Relaxed surfaces of Tm5Pt4 (Pnma)

Miller indices refer to the conventional cell with roughly a = 7.4 Å, b = 14.4 Å, c = 7.5 Å. A slab's termination, or an adsorbate's site, needn't be the most stable one. Unless it was free, the lattice is the bulk crystal's, which may come from another functional.

A (010) slab (16 Pt and 20 Tm atoms), relaxed in r2SCAN:
36
Lattice="7.4379 0 0 0 7.3604 0 0 0 28.461" pbc="T T F"
Pt 3.717 1.338 7.912
Pt 0.002 5.018 7.912
Tm 1.333 0.031 8.681
Tm 6.114 2.644 8.716
Tm 2.386 3.711 8.681
Tm 5.043 6.324 8.716
Pt 6.492 0.386 10.543
Pt 4.665 4.067 10.543
Pt 1.013 2.306 10.6
Pt 2.706 5.987 10.6
Tm 3.679 1.354 10.669
Tm 0.04 5.034 10.669
Tm 6.205 2.555 12.487
Tm 4.952 6.235 12.487
Tm 2.351 3.66 12.883
Tm 1.368 7.34 12.883
Pt 3.981 1.381 13.639
Pt 7.176 5.061 13.639
Pt 0.262 2.3 14.822
Pt 3.457 5.98 14.822
Tm 6.07 0.021 15.578
Tm 5.087 3.701 15.578
Tm 2.486 1.125 15.974
Tm 1.233 4.805 15.974
Tm 7.398 2.326 17.792
Tm 3.759 6.007 17.792
Pt 4.732 1.374 17.861
Pt 2.773 3.294 17.918
Pt 6.425 5.054 17.861
Pt 0.946 6.974 17.918
Tm 2.395 1.036 19.745
Tm 1.324 4.717 19.745
Tm 5.052 3.649 19.78
Tm 6.105 7.33 19.78
Pt 7.436 2.342 20.549
Pt 3.721 6.022 20.549

A (010) slab with H added as an adsorbate (1 H, 16 Pt and 20 Tm atoms), relaxed in r2SCAN with the first 18 atoms held:
37
Lattice="0 7.3604 0 -7.4379 0 0 0 0 28.461" pbc="T T F"
Pt -3.721 1.338 6.662
Pt -7.436 5.018 6.662
Tm -6.105 0.031 7.431
Tm -5.052 3.711 7.431
Tm -1.324 2.644 7.466
Tm -2.395 6.324 7.466
Pt -0.946 0.386 9.293
Pt -6.425 2.306 9.35
Pt -2.773 4.067 9.293
Pt -4.732 5.987 9.35
Tm -3.759 1.354 9.419
Tm -7.398 5.034 9.419
Tm -1.233 2.555 11.237
Tm -2.486 6.235 11.237
Tm -5.087 3.66 11.633
Tm -6.07 7.34 11.633
Pt -3.457 1.381 12.389
Pt -0.262 5.061 12.389
Pt -7.156 2.306 13.542
Pt -3.99 5.967 13.552
Tm -1.325 7.355 14.318
Tm -2.373 3.681 14.352
Tm -4.964 1.11 14.722
Tm -6.23 4.837 14.744
Pt -2.668 1.361 16.44
Tm -0.015 2.341 16.529
Tm -3.675 5.993 16.526
Pt -4.656 3.301 16.619
Pt -1.027 5.062 16.626
Pt -6.516 7.005 16.691
Tm -4.931 1.075 18.531
Tm -6.156 4.772 18.458
Tm -1.486 0.138 18.617
Tm -2.424 3.54 18.561
Pt -7.345 2.38 19.271
Pt -3.74 5.933 19.268
H -3.026 1.648 19.555

A (010) slab with CO added as an adsorbate (1 C, 1 O, 16 Pt and 20 Tm atoms), relaxed in r2SCAN with the first 18 atoms held:
38
Lattice="0 7.3604 0 -7.4379 0 0 0 0 28.461" pbc="T T F"
Pt -3.721 1.338 6.662
Pt -7.436 5.018 6.662
Tm -6.105 0.031 7.431
Tm -5.052 3.711 7.431
Tm -1.324 2.644 7.466
Tm -2.395 6.324 7.466
Pt -0.946 0.386 9.293
Pt -6.425 2.306 9.35
Pt -2.773 4.067 9.293
Pt -4.732 5.987 9.35
Tm -3.759 1.354 9.419
Tm -7.398 5.034 9.419
Tm -1.233 2.555 11.237
Tm -2.486 6.235 11.237
Tm -5.087 3.66 11.633
Tm -6.07 7.34 11.633
Pt -3.457 1.381 12.389
Pt -0.262 5.061 12.389
Pt -7.17 2.282 13.545
Pt -4.009 5.987 13.539
Tm -2.375 3.707 14.361
Tm -1.333 7.315 14.363
Tm -4.929 1.161 14.731
Tm -6.223 4.808 14.737
Tm -0.065 2.35 16.55
Pt -1.057 5.084 16.476
Pt -2.693 1.36 16.586
Pt -4.649 3.317 16.64
Tm -3.684 6.051 16.551
Pt -6.523 7.012 16.562
Tm -5.093 1.072 18.482
Tm -2.378 3.743 18.623
Tm -6.129 4.852 18.589
Tm -1.196 7.246 18.722
Pt -7.435 2.411 19.267
Pt -3.744 6.137 19.293
C -0.908 4.976 19.708
O -0.024 5.887 20.064

A (010) slab with CO added as an adsorbate (1 C, 1 O, 16 Pt and 20 Tm atoms), relaxed in r2SCAN with the first 18 atoms held:
38
Lattice="0 7.3604 0 -7.4379 0 0 0 0 28.461" pbc="T T F"
Pt -3.721 1.338 6.662
Pt -7.436 5.018 6.662
Tm -6.105 0.031 7.431
Tm -5.052 3.711 7.431
Tm -1.324 2.644 7.466
Tm -2.395 6.324 7.466
Pt -0.946 0.386 9.293
Pt -6.425 2.306 9.35
Pt -2.773 4.067 9.293
Pt -4.732 5.987 9.35
Tm -3.759 1.354 9.419
Tm -7.398 5.034 9.419
Tm -1.233 2.555 11.237
Tm -2.486 6.235 11.237
Tm -5.087 3.66 11.633
Tm -6.07 7.34 11.633
Pt -3.457 1.381 12.389
Pt -0.262 5.061 12.389
Pt -7.174 2.314 13.54
Pt -3.973 5.967 13.544
Tm -2.402 3.654 14.348
Tm -1.281 7.335 14.384
Tm -4.961 1.115 14.739
Tm -6.206 4.817 14.727
Pt -1.063 5.035 16.504
Tm -3.71 5.992 16.549
Pt -6.538 6.976 16.537
Pt -2.714 1.355 16.574
Tm -0.059 2.325 16.551
Pt -4.689 3.288 16.657
Tm -2.398 3.644 18.52
Tm -5.116 0.977 18.58
Tm -6.255 4.756 18.633
Tm -1.305 7.196 18.659
Pt -0.081 2.302 19.278
Pt -3.763 5.958 19.277
C -6.486 6.993 19.693
O -7.381 6.095 20.054
